Relaxed structures from a DFT study of the reaction Cl* + H* → HCl(g) (recombinative desorption) at the two atoms of one dimer (C-Cl and C-H) on otherwise H-covered diamond(001)-2×1

They can include metastable forms and reference structures, such as a clean host or a free molecule. Learned potentials proposed many of the starting structures, and made any amorphous part.

A slab (C112ClH31), relaxed in r2SCAN+rVV10 with the first 48 atoms held:
144
Lattice="10.0618 0 0 0 10.0618 0 0 0 22.5" pbc="T T F"
H 0 2.59 6
H 2.515 2.59 6
H 5.031 2.59 6
H 7.546 2.59 6
H 0 4.957 6
H 2.515 4.957 6
H 5.031 4.957 6
H 7.546 4.957 6
H 0 7.62 6
H 2.515 7.62 6
H 5.031 7.62 6
H 7.546 7.62 6
H 0 9.988 6
H 2.515 9.988 6
H 5.031 9.988 6
H 7.546 9.988 6
C 0 2.973 7.01
C 2.515 2.973 7.01
C 5.031 2.973 7.01
C 7.546 2.973 7.01
C 0 4.573 7.01
C 2.515 4.573 7.01
C 5.031 4.573 7.01
C 7.546 4.573 7.01
C 0 8.004 7.01
C 2.515 8.004 7.01
C 5.031 8.004 7.01
C 7.546 8.004 7.01
C 0 9.604 7.01
C 2.515 9.604 7.01
C 5.031 9.604 7.01
C 7.546 9.604 7.01
C 1.258 0 7.785
C 3.773 0 7.785
C 6.289 0 7.785
C 8.804 0 7.785
C 1.258 2.515 7.785
C 3.773 2.515 7.785
C 6.289 2.515 7.785
C 8.804 2.515 7.785
C 1.258 5.031 7.785
C 3.773 5.031 7.785
C 6.289 5.031 7.785
C 8.804 5.031 7.785
C 1.258 7.546 7.785
C 3.773 7.546 7.785
C 6.289 7.546 7.785
C 8.804 7.546 7.785
C 1.265 1.258 8.623
C 3.765 1.258 8.623
C 6.296 1.258 8.623
C 8.797 1.257 8.621
C 1.265 6.288 8.623
C 3.765 6.288 8.623
C 6.296 6.288 8.622
C 8.797 6.289 8.621
C 1.267 3.773 8.783
C 3.763 3.773 8.784
C 6.299 3.773 8.782
C 8.795 3.773 8.781
C 1.267 8.804 8.782
C 3.764 8.804 8.782
C 6.299 8.804 8.781
C 8.795 8.804 8.782
C 0 1.257 9.497
C 5.029 1.258 9.499
C 0 6.289 9.497
C 5.03 6.289 9.499
C 2.516 1.258 9.601
C 7.547 1.257 9.596
C -0.001 3.773 9.586
C 5.03 3.773 9.587
C 2.516 6.288 9.601
C 7.547 6.289 9.596
C 0 8.804 9.586
C 5.033 8.804 9.583
C 2.515 3.773 9.691
C 7.547 3.773 9.684
C 2.515 8.804 9.686
C 7.547 8.804 9.685
C 0 0.015 10.393
C 5.032 0.014 10.39
C 5.033 2.503 10.396
C 10.06 2.5 10.391
C 5.033 5.043 10.396
C 10.061 5.047 10.391
C 0 7.532 10.393
C 5.032 7.533 10.39
C 2.516 0.012 10.573
C 7.547 0.012 10.571
C 2.512 2.505 10.579
C 7.548 2.501 10.567
C 2.512 5.041 10.579
C 7.548 5.046 10.567
C 2.516 7.534 10.573
C 7.547 7.534 10.571
C 1.168 0.015 11.384
C 3.865 0.013 11.378
C 6.202 0.013 11.38
C 8.893 0.014 11.382
C 1.162 2.502 11.386
C 3.86 2.496 11.395
C 6.206 2.499 11.379
C 8.89 2.5 11.378
C 1.162 5.044 11.386
C 6.206 5.048 11.379
C 8.89 5.047 11.378
C 3.86 5.05 11.395
C 1.168 7.532 11.384
C 3.865 7.534 11.378
C 6.202 7.533 11.38
C 8.893 7.532 11.382
C 4.224 1.249 12.207
C 0.809 1.258 12.209
C 5.846 1.256 12.206
C 9.248 1.258 12.206
C 0.795 3.773 12.181
C 4.247 3.773 12.178
C 5.867 3.773 12.17
C 9.24 3.773 12.173
C 0.809 6.288 12.209
C 4.224 6.298 12.207
C 5.846 6.291 12.206
C 9.248 6.289 12.206
C 0.812 8.804 12.18
C 4.22 8.804 12.177
C 5.845 8.804 12.178
C 9.249 8.804 12.179
H 3.792 1.24 13.208
H 1.244 1.263 13.213
H 6.279 1.257 13.211
H 8.811 1.259 13.21
H 1.206 3.773 13.188
H 6.271 3.773 13.185
H 8.813 3.773 13.18
H 1.244 6.284 13.213
H 3.793 6.306 13.209
H 6.279 6.29 13.211
H 8.811 6.288 13.21
H 1.236 8.805 13.19
H 3.795 8.805 13.185
H 6.269 8.804 13.187
H 8.824 8.804 13.188
Cl 3.655 3.774 13.899

A slab (C112H30), relaxed in r2SCAN+rVV10 with the first 48 atoms held:
142
Lattice="10.0618 0 0 0 10.0618 0 0 0 22.5" pbc="T T F"
H 0 2.59 6
H 2.515 2.59 6
H 5.031 2.59 6
H 7.546 2.59 6
H 0 4.957 6
H 2.515 4.957 6
H 5.031 4.957 6
H 7.546 4.957 6
H 0 7.62 6
H 2.515 7.62 6
H 5.031 7.62 6
H 7.546 7.62 6
H 0 9.988 6
H 2.515 9.988 6
H 5.031 9.988 6
H 7.546 9.988 6
C 0 2.973 7.01
C 2.515 2.973 7.01
C 5.031 2.973 7.01
C 7.546 2.973 7.01
C 0 4.573 7.01
C 2.515 4.573 7.01
C 5.031 4.573 7.01
C 7.546 4.573 7.01
C 0 8.004 7.01
C 2.515 8.004 7.01
C 5.031 8.004 7.01
C 7.546 8.004 7.01
C 0 9.604 7.01
C 2.515 9.604 7.01
C 5.031 9.604 7.01
C 7.546 9.604 7.01
C 1.258 0 7.785
C 3.773 0 7.785
C 6.289 0 7.785
C 8.804 0 7.785
C 1.258 2.515 7.785
C 3.773 2.515 7.785
C 6.289 2.515 7.785
C 8.804 2.515 7.785
C 1.258 5.031 7.785
C 3.773 5.031 7.785
C 6.289 5.031 7.785
C 8.804 5.031 7.785
C 1.258 7.546 7.785
C 3.773 7.546 7.785
C 6.289 7.546 7.785
C 8.804 7.546 7.785
C 1.265 1.258 8.624
C 3.764 1.256 8.619
C 6.298 1.256 8.619
C 8.797 1.258 8.624
C 1.265 6.288 8.624
C 3.764 6.29 8.619
C 6.298 6.29 8.619
C 8.797 6.288 8.624
C 1.268 3.773 8.785
C 3.763 3.773 8.783
C 6.299 3.773 8.783
C 8.794 3.773 8.785
C 1.267 8.804 8.783
C 3.763 8.804 8.782
C 6.299 8.804 8.782
C 8.795 8.804 8.783
C 5.031 1.249 9.485
C 0 1.258 9.499
C 0 6.288 9.499
C 5.031 6.298 9.485
C 2.516 1.258 9.601
C 7.546 1.258 9.601
C 0 3.773 9.588
C 5.031 3.773 9.584
C 2.516 6.289 9.601
C 7.546 6.289 9.601
C 0 8.804 9.587
C 5.031 8.804 9.586
C 2.517 3.773 9.693
C 7.545 3.773 9.693
C 2.515 8.804 9.687
C 7.547 8.804 9.687
C 0 0.015 10.394
C 5.031 0.013 10.39
C 0 2.501 10.395
C 5.031 2.478 10.373
C 0 5.046 10.395
C 5.031 5.068 10.373
C 0 7.532 10.394
C 5.031 7.533 10.39
C 2.515 0.012 10.573
C 7.546 0.012 10.573
C 2.514 2.503 10.583
C 7.547 2.503 10.583
C 2.514 5.043 10.583
C 7.547 5.043 10.583
C 2.515 7.534 10.573
C 7.546 7.534 10.573
C 1.168 0.014 11.384
C 3.863 0.012 11.382
C 6.199 0.012 11.382
C 8.893 0.014 11.384
C 1.167 2.501 11.387
C 3.861 2.488 11.397
C 6.201 2.488 11.397
C 8.895 2.501 11.387
C 1.167 5.045 11.387
C 8.895 5.045 11.387
C 3.861 5.059 11.397
C 6.201 5.059 11.397
C 1.168 7.532 11.384
C 3.863 7.534 11.382
C 6.199 7.534 11.382
C 8.893 7.532 11.384
C 4.337 3.773 12.054
C 5.724 3.773 12.054
C 4.222 1.246 12.217
C 5.84 1.246 12.217
C 0.811 1.257 12.209
C 9.251 1.257 12.209
C 0.813 3.773 12.185
C 9.248 3.773 12.185
C 0.811 6.289 12.209
C 4.222 6.301 12.217
C 5.84 6.301 12.217
C 9.251 6.289 12.209
C 0.813 8.804 12.181
C 4.218 8.804 12.177
C 5.844 8.804 12.177
C 9.249 8.804 12.181
H 3.79 1.245 13.221
H 6.272 1.245 13.221
H 1.247 1.257 13.214
H 8.815 1.257 13.214
H 1.244 3.773 13.19
H 8.817 3.773 13.19
H 1.247 6.289 13.214
H 3.79 6.302 13.221
H 6.272 6.302 13.221
H 8.815 6.289 13.214
H 1.237 8.804 13.19
H 3.794 8.804 13.186
H 6.268 8.804 13.186
H 8.825 8.804 13.19
